Relaxed surfaces of RbW3O7F5 (C2/m)

Miller indices refer to the conventional cell with roughly a = 23.3 Å, b = 11.4 Å, c = 3.8 Å, beta = 99.4°. A slab's termination, or an adsorbate's site, needn't be the most stable one. Unless it was free, the lattice is the bulk crystal's, which may come from another functional.

A (100) slab (10 F, 14 O, 2 Rb and 6 W atoms), relaxed in r2SCAN+rVV10:
32
Lattice="3.8766 0 0 0 11.2558 0 0 0 26.0668" pbc="T T F"
O 0.032 0 7.852
F 3.81 3.957 8.014
F 3.81 7.299 8.014
W 0.151 0 9.54
O 1.943 0 9.796
O 3.852 1.932 9.752
W 0.186 3.754 9.826
W 0.186 7.502 9.826
O 3.852 9.324 9.752
O 1.935 3.771 9.87
O 1.935 7.485 9.87
O 3.846 5.628 10.048
F 3.849 0 11.645
F 3.811 3.605 11.714
F 3.811 7.651 11.714
Rb 1.938 1.799 13.033
Rb 1.938 9.457 13.033
F 0.027 0 14.422
F 0.066 3.605 14.353
F 0.066 7.651 14.353
O 0.031 5.628 16.019
O 1.942 3.771 16.196
W 3.69 3.754 16.241
O 1.942 7.485 16.196
W 3.69 7.502 16.241
O 1.934 0 16.271
O 0.025 1.932 16.315
O 0.025 9.324 16.315
W 3.725 0 16.526
F 0.067 3.957 18.052
F 0.067 7.299 18.052
O 3.844 0 18.214

A (100) slab (20 F, 28 O, 4 Rb and 12 W atoms), relaxed in r2SCAN+rVV10 with the first 34 atoms held:
64
Lattice="3.8766 0 0 0 11.2558 0 0 0 36.7538" pbc="T T F"
Rb 1.938 1.851 13.033
Rb 1.938 9.404 13.033
F 0.086 0 14.344
F 0.106 3.741 14.369
F 0.106 7.514 14.369
O 1.986 0 16.18
O 0.075 1.921 16.185
O 1.986 3.761 16.209
O 0.082 5.628 16.2
O 1.986 7.495 16.209
O 0.075 9.335 16.185
W 3.73 3.748 16.26
W 3.73 7.507 16.26
W 3.772 0 16.422
O 0.031 0 18.117
F 0.102 3.744 18.09
F 0.102 7.511 18.09
O 2.051 5.628 18.637
F 1.98 1.884 18.664
F 1.98 9.372 18.664
W 2.187 5.628 20.332
O 0.097 1.867 20.545
W 2.229 1.88 20.493
O 0.097 9.389 20.545
W 2.229 9.376 20.493
O 2 0 20.554
O 2.007 3.707 20.569
O 0.096 5.628 20.574
O 2.007 7.549 20.569
F 1.976 1.887 22.385
F 1.997 5.628 22.41
F 1.976 9.369 22.385
Rb 0.144 3.777 23.72
Rb 0.144 7.479 23.72
O 0.019 0 7.843
F 3.809 3.973 8.016
F 3.809 7.283 8.016
W 0.145 0 9.531
O 3.849 1.936 9.74
O 3.849 9.32 9.74
O 1.935 0 9.78
W 0.183 3.755 9.826
W 0.183 7.5 9.826
O 1.933 3.772 9.874
O 1.933 7.484 9.874
O 3.843 5.628 10.062
F 3.832 0 11.625
F 3.81 3.599 11.717
F 3.81 7.657 11.717
F 2.149 2.029 25.037
F 2.149 9.227 25.037
F 2.127 5.628 25.129
O 2.116 0 26.692
O 0.15 1.856 26.88
W 1.899 1.873 26.927
O 0.15 9.4 26.88
W 1.899 9.383 26.927
O 2.11 3.692 27.014
O 0.147 5.628 26.974
O 2.11 7.564 27.014
W 1.938 5.628 27.223
F 2.15 1.655 28.737
F 2.15 9.601 28.737
O 2.064 5.628 28.911
